Relaxed structures: P-3m1 ZrSe2(0001) on Fm-3m Tl2PtCl6(111)

3 cells of ZrSe2(0001) on 1 of Tl2PtCl6(111), with [01-10] along [10-1]; the film is strained by +4.3% and +4.3% in the plane and −2.5% along its normal. The learned potential PET-MAD placed the film on the substrate, for up to three pairs of terminations. DFT then relaxed up to 6 Å on each side of the interface, with the rest of the substrate held and the rest of the film rigid, and the same atoms of each slab alone.

The interface (24 Cl, 4 Pt, 24 Se, 8 Tl and 12 Zr atoms), relaxed in r2SCAN+rVV10:
72
Lattice="6.8572 0 0 -3.4286 5.9385 0 0 0 57.6" pbc="T T F"
Cl 1.657 0.954 6.969
Cl 5.207 0.952 6.969
Cl 3.431 4.026 6.973
Tl 0.015 3.957 7.07
Pt -3.427 5.936 8.305
Cl -0.006 1.898 9.668
Tl 3.428 1.979 9.724
Cl -1.787 4.986 9.673
Cl 1.783 4.987 9.665
Tl 0 0 12.547
Cl 3.429 0.079 12.604
Cl 1.783 2.93 12.604
Cl 5.074 2.93 12.604
Pt 3.429 1.98 13.947
Cl 1.783 1.029 15.291
Cl 5.074 1.029 15.291
Cl 3.429 3.88 15.291
Tl 0 3.959 15.347
Tl 3.429 1.98 18.146
Cl 0 2.059 18.203
Cl -1.646 4.909 18.203
Cl 1.646 4.909 18.203
Pt 0 3.959 19.546
Tl 0 0 20.946
Cl -1.646 3.009 20.89
Cl 1.646 3.009 20.89
Cl 0 5.859 20.89
Cl 5.211 0.949 23.807
Cl 1.63 0.955 23.81
Tl -0.002 3.966 23.785
Cl 3.427 4.056 23.811
Pt 6.85 0.009 25.179
Tl 3.423 1.989 26.294
Cl -0.015 1.92 26.504
Cl -1.783 4.999 26.512
Cl 1.768 4.99 26.506
Se 6.833 0.027 29.644
Se 3.405 2.007 29.643
Se -0.024 3.986 29.619
Zr 4.562 0.012 31.121
Zr 1.098 2.001 31.12
Zr -2.305 4.007 31.121
Se 2.269 0.03 32.61
Se 5.685 2.012 32.61
Se 2.261 3.979 32.61
Se 6.83 0.027 35.659
Se 3.402 2.006 35.659
Se -0.027 3.986 35.659
Zr 4.548 0.03 37.156
Zr 1.12 2.01 37.156
Zr 4.548 3.989 37.156
Se 2.259 0.03 38.649
Se 5.688 2.009 38.649
Se 2.259 3.989 38.649
Se 6.83 0.027 41.696
Se 3.402 2.006 41.696
Se -0.027 3.986 41.696
Zr 4.548 0.03 43.192
Zr 1.12 2.01 43.192
Zr 4.548 3.989 43.192
Se 2.259 0.03 44.686
Se 5.688 2.009 44.686
Se 2.259 3.989 44.686
Se 6.829 0.035 47.701
Se 3.4 2.014 47.701
Se -0.029 3.994 47.701
Zr 4.545 0.028 49.184
Zr 1.116 2.007 49.184
Zr 4.545 3.987 49.184
Se 2.257 0.034 50.669
Se 5.685 2.014 50.669
Se 2.257 3.993 50.669

The strained slab of P-3m1 ZrSe2(0001) alone (24 Se and 12 Zr atoms), relaxed in r2SCAN+rVV10:
36
Lattice="6.8572 0 0 -3.4286 5.9385 0 0 0 34.56" pbc="T T F"
Se 6.823 0.035 6.786
Se 3.395 2.015 6.786
Se -0.034 3.994 6.786
Zr 4.539 0.033 8.27
Zr 1.111 2.013 8.27
Zr 4.539 3.992 8.27
Se 2.255 0.037 9.752
Se 5.683 2.017 9.752
Se 2.255 3.996 9.752
Se 6.827 0.025 12.765
Se 3.398 2.005 12.765
Se -0.03 3.984 12.765
Zr 4.545 0.028 14.261
Zr 1.116 2.008 14.261
Zr 4.545 3.987 14.261
Se 2.256 0.028 15.755
Se 5.684 2.007 15.755
Se 2.256 3.987 15.755
Se 6.827 0.025 18.801
Se 3.398 2.005 18.801
Se -0.03 3.984 18.801
Zr 4.545 0.028 20.297
Zr 1.116 2.008 20.297
Zr 4.545 3.987 20.297
Se 2.256 0.028 21.791
Se 5.684 2.007 21.791
Se 2.256 3.987 21.791
Se 6.825 0.033 24.806
Se 3.397 2.013 24.806
Se -0.032 3.992 24.806
Zr 4.541 0.026 26.29
Zr 1.113 2.005 26.29
Zr 4.541 3.985 26.29
Se 2.253 0.033 27.774
Se 5.682 2.012 27.774
Se 2.253 3.992 27.774
